Relaxed point defects in WNiIr (P21/m)

Each is one defect in a periodic cell, named by the atoms that it adds and removes. Nearby atoms may have rearranged, and its site needn't be the most stable one. Unless it was free, the lattice is the bulk crystal's, which may come from another functional.

One Ni vacancy (Ir24Ni23W24), relaxed in r2SCAN:
71
Lattice="4.7068 0 8.0384 -2.3534 -8.6818 -4.0192 6.8656 0 -12.0572" pbc="T T T"
W 4.95 -7.597 -15.269
W 6.402 -5.453 -12.816
Ni 4.194 -5.4 -11.458
W 2.677 -7.597 -11.314
W 7.287 -3.252 -11.306
Ir 4.928 -7.597 -10.114
Ir 4.914 -3.261 -10.059
Ir 6.522 -5.433 -10.045
Ir 6.534 -1.086 -10.021
W 4.144 -5.428 -8.799
W 8.755 -1.058 -8.796
Ni 2.607 -7.597 -8.654
Ni 7.228 -3.269 -8.651
Ni 7.248 -7.597 -8.646
Ni 1.911 -5.425 -7.43
Ni 6.559 -5.428 -7.432
Ni 6.548 -1.112 -7.439
W 0.368 -7.597 -7.285
W 5.015 -7.597 -7.309
W 5 -3.263 -7.286
W 9.641 -3.259 -7.287
Ir 2.636 -7.597 -6.052
Ir 7.278 -7.597 -6.031
Ir 4.238 -5.432 -6.02
Ir 8.887 -5.426 -6.002
Ir 2.629 -3.259 -6.039
Ir 7.267 -3.251 -6.04
Ir 4.237 -1.088 -6.019
Ir 8.875 -1.079 -6.025
W 1.859 -5.43 -4.771
W 6.506 -5.43 -4.772
W 6.498 -1.083 -4.78
Ni 0.313 -7.597 -4.622
Ni 4.947 -7.597 -4.635
Ni 4.947 -3.255 -4.628
Ni 9.582 -3.243 -4.632
Ni -0.378 -5.424 -3.408
Ni 4.265 -5.424 -3.411
Ni 4.264 -1.086 -3.411
Ni 8.912 -1.083 -3.413
W 2.729 -7.597 -3.261
W 2.715 -3.257 -3.262
W 7.354 -3.248 -3.267
Ir 0.344 -7.597 -2.016
Ir 5.011 -7.597 -2.036
Ir 1.947 -5.427 -1.991
Ir 6.591 -5.424 -2
Ir 0.333 -3.267 -2.008
Ir 4.983 -3.253 -2.02
Ir 1.948 -1.088 -1.995
Ir 6.592 -1.08 -2
W 4.213 -5.428 -0.755
W 4.213 -1.081 -0.752
W 8.86 -1.081 -0.753
Ni 2.682 -7.597 -0.603
Ni 2.666 -3.255 -0.605
Ni 7.301 -3.257 -0.609
Ni 1.982 -5.413 0.614
Ni 1.975 -1.087 0.612
Ni 6.618 -1.088 0.608
W 0.464 -7.597 0.761
W 5.068 -3.255 0.757
Ir 2.7 -7.597 2.016
Ir 4.301 -5.424 2.024
Ir 2.686 -3.244 2.012
Ir 4.301 -1.084 2.028
W 1.924 -5.425 3.265
W 6.566 -1.084 3.264
Ni 5.019 -3.257 3.415
Ni 4.335 -1.098 4.633
W 4.278 -1.086 7.284
